Relaxed surfaces of FeMnNi2B4 (Pm)

Miller indices refer to the conventional cell with roughly a = 5.5 Å, b = 3.0 Å, c = 4.0 Å, beta = 90.2°. A slab's termination, or an adsorbate's site, needn't be the most stable one. Unless it was free, the lattice is the bulk crystal's, which may come from another functional.

A (210) slab (48 B, 12 Fe, 12 Mn and 24 Ni atoms), relaxed in r2SCAN with the first 32 atoms held:
96
Lattice="4.0146 0 0 -0.0152 16.0595 0 0 0 25.0427" pbc="T T F"
B 2.469 5.257 11.14
B 2.461 13.287 11.14
B 3.543 1.273 11.173
B 3.535 9.302 11.173
Ni 3.537 3.413 11.318
Mn 2.505 7.395 11.282
Ni 3.529 11.443 11.318
Mn 2.497 15.425 11.282
Ni 1.524 1.767 11.713
Ni 1.516 9.797 11.713
Fe 0.506 5.844 11.78
Fe 0.499 13.873 11.78
B 1.528 3.914 11.864
B 0.458 7.964 11.903
B 1.521 11.943 11.864
B 0.451 15.994 11.903
B 2.469 3.074 13.139
B 2.461 11.104 13.139
B 3.535 7.12 13.173
B 3.528 15.15 13.173
Ni 3.537 1.231 13.318
Mn 2.505 5.213 13.282
Ni 3.529 9.261 13.318
Mn 2.497 13.243 13.282
Ni 1.516 7.614 13.712
Ni 1.508 15.644 13.712
Fe 0.506 3.661 13.78
Fe 0.499 11.691 13.78
B 1.528 1.731 13.864
B 0.458 5.782 13.903
B 1.521 9.761 13.864
B 0.451 13.812 13.903
B 2.488 1.573 7.203
Mn 2.45 3.707 7.223
B 2.48 9.603 7.203
Mn 2.443 11.737 7.223
B 3.5 5.698 7.252
B 3.492 13.728 7.252
Ni 3.497 7.726 7.446
Ni 3.489 15.756 7.446
B 1.504 0.229 7.728
B 0.419 4.309 7.705
Ni 1.496 6.126 7.737
B 1.496 8.259 7.728
B 0.411 12.339 7.705
Ni 1.489 14.156 7.737
Fe 0.48 2.103 7.78
Fe 0.472 10.133 7.78
B 3.573 3.465 9.115
B 2.447 7.441 9.128
B 3.565 11.494 9.115
B 2.44 15.471 9.128
Mn 2.505 1.552 9.307
Mn 2.498 9.581 9.307
Ni 3.533 5.576 9.368
Ni 3.526 13.606 9.368
Ni 1.522 3.965 9.688
Ni 1.515 11.994 9.688
Fe 0.521 8.022 9.801
Fe 0.513 16.051 9.801
B 0.469 2.127 9.906
B 1.513 6.098 9.869
B 0.462 10.157 9.906
B 1.505 14.127 9.869
B 2.478 0.891 15.139
B 2.47 8.921 15.139
B 3.531 4.937 15.177
B 3.524 12.966 15.177
Mn 2.516 3.035 15.287
Ni 3.504 7.074 15.305
Mn 2.508 11.064 15.287
Ni 3.497 15.104 15.305
Fe 0.501 1.478 15.726
Ni 1.521 5.451 15.668
Fe 0.493 9.508 15.726
Ni 1.513 13.48 15.668
B 0.447 3.601 15.935
B 1.544 7.577 15.914
B 0.44 11.631 15.935
B 1.537 15.607 15.914
Mn 2.497 0.932 17.302
Ni 3.529 4.948 17.32
B 2.479 6.768 17.344
Mn 2.49 8.962 17.302
Ni 3.521 12.977 17.32
B 2.472 14.798 17.344
B 3.546 2.793 17.357
B 3.538 10.822 17.357
Ni 1.507 3.348 17.612
Ni 1.499 11.378 17.612
Fe 0.481 7.355 17.655
Fe 0.473 15.384 17.655
B 1.502 5.399 17.799
B 1.494 13.429 17.799
B 0.491 1.423 17.857
B 0.484 9.453 17.857

A (100) slab (8 B, 2 Fe, 2 Mn and 4 Ni atoms), relaxed in r2SCAN with the first 6 atoms held:
16
Lattice="2.9601 0 0 0 4.0146 0 0 0 24.308" pbc="T T F"
B 1.48 0.458 10.646
B 0 3.535 11.011
Ni 0 1.516 11.743
Ni 1.48 3.529 12.565
B 1.48 1.521 13.305
B 0 2.461 13.678
Ni 1.48 3.477 7.431
B 1.48 1.455 7.861
B 0 2.375 8.079
Fe 0 0.538 9.101
Mn 1.48 2.49 9.846
Fe 0 0.492 14.49
Mn 1.48 2.511 15.247
B 1.48 0.372 16.226
B 0 3.497 16.451
Ni 0 1.485 16.896

A (10-1) slab (32 B, 8 Fe, 8 Mn and 16 Ni atoms), relaxed in r2SCAN with the first 26 atoms held:
64
Lattice="2.9601 0 0 0 13.4883 0 0 0 26.4516" pbc="T T F"
Ni 1.48 5.399 10.755
Ni 1.48 12.143 10.755
Mn 1.48 1.484 11.572
Mn 1.48 8.229 11.572
B 0 6.645 11.683
B 0 13.389 11.683
B 1.48 3.611 11.929
B 1.48 10.355 11.929
B 0 2.752 12.464
B 0 9.497 12.464
B 1.48 6.382 12.654
B 1.48 13.126 12.654
Ni 0 4.871 12.853
Ni 0 11.615 12.853
Fe 0 0.834 13.598
Fe 0 7.579 13.598
Ni 1.48 3.014 13.985
Ni 1.48 9.758 13.985
Mn 1.48 5.843 14.801
Mn 1.48 12.587 14.801
B 0 4.259 14.912
B 0 11.004 14.912
B 1.48 1.226 15.158
B 1.48 7.97 15.158
B 0 0.367 15.693
B 0 7.111 15.693
Fe 0 5.814 7.208
Fe 0 12.558 7.208
Ni 1.48 1.096 7.655
Ni 1.48 7.84 7.655
Mn 1.48 3.87 8.269
Mn 1.48 10.614 8.269
B 0 2.276 8.385
B 0 9.02 8.385
B 1.48 6.013 8.678
B 1.48 12.757 8.678
B 0 5.146 9.228
B 0 11.89 9.228
B 1.48 2.036 9.433
B 1.48 8.78 9.433
Ni 0 0.509 9.679
Ni 0 7.254 9.679
Fe 0 3.215 10.343
Fe 0 9.959 10.343
B 1.48 3.992 15.919
B 1.48 10.737 15.919
Ni 0 2.499 16.099
Ni 0 9.243 16.099
Fe 0 5.202 16.798
Fe 0 11.946 16.798
Ni 1.48 0.596 17.095
Ni 1.48 7.34 17.095
Mn 1.48 3.462 18.107
Mn 1.48 10.206 18.107
B 0 2.045 18.563
B 0 8.789 18.563
B 1.48 5.462 18.756
B 1.48 12.206 18.756
B 0 4.74 18.879
B 0 11.485 18.879
B 1.48 1.489 18.983
B 1.48 8.233 18.983
Ni 0 0.065 19.071
Ni 0 6.809 19.071

A (101) slab (32 B, 8 Fe, 8 Mn and 16 Ni atoms), relaxed in r2SCAN with the first 26 atoms held:
64
Lattice="2.9601 0 0 0 13.5063 0 0 0 26.4221" pbc="T T F"
Ni 0 2.761 10.726
Ni 0 9.514 10.726
Fe 0 6.656 11.579
Fe 0 13.409 11.579
B 1.48 1.509 11.66
B 1.48 8.262 11.66
B 0 4.551 11.912
B 0 11.304 11.912
B 1.48 5.403 12.447
B 1.48 12.156 12.447
B 0 1.769 12.638
B 0 8.522 12.638
Ni 1.48 3.3 12.832
Ni 1.48 10.053 12.832
Mn 1.48 0.545 13.59
Mn 1.48 7.298 13.59
Ni 0 5.152 13.951
Ni 0 11.905 13.951
Fe 0 2.293 14.804
Fe 0 9.047 14.804
B 1.48 3.9 14.885
B 1.48 10.653 14.885
B 0 0.189 15.137
B 0 6.942 15.137
B 1.48 1.041 15.672
B 1.48 7.794 15.672
Mn 1.48 2.355 6.995
Mn 1.48 9.108 6.995
Ni 0 0.301 7.648
Ni 0 7.054 7.648
Fe 0 4.24 8.371
B 1.48 5.857 8.398
Fe 0 10.993 8.371
B 1.48 12.61 8.398
B 0 2.136 8.654
B 0 8.889 8.654
B 1.48 2.993 9.177
B 1.48 9.746 9.177
B 0 6.113 9.427
B 0 12.866 9.427
Ni 1.48 0.916 9.643
Ni 1.48 7.669 9.643
Mn 1.48 4.899 10.351
Mn 1.48 11.652 10.351
B 0 4.175 15.894
B 0 10.928 15.894
Ni 1.48 5.672 16.052
Ni 1.48 12.425 16.052
Mn 1.48 2.935 16.828
Mn 1.48 9.688 16.828
Ni 0 0.815 17.063
Ni 0 7.568 17.063
Fe 0 4.695 18.115
Fe 0 11.449 18.115
B 1.48 6.117 18.546
B 1.48 12.871 18.546
B 0 2.763 18.848
B 0 9.516 18.848
B 1.48 3.483 18.935
B 0 6.679 18.939
B 1.48 10.236 18.935
B 0 13.433 18.939
Ni 1.48 1.383 18.994
Ni 1.48 8.136 18.994
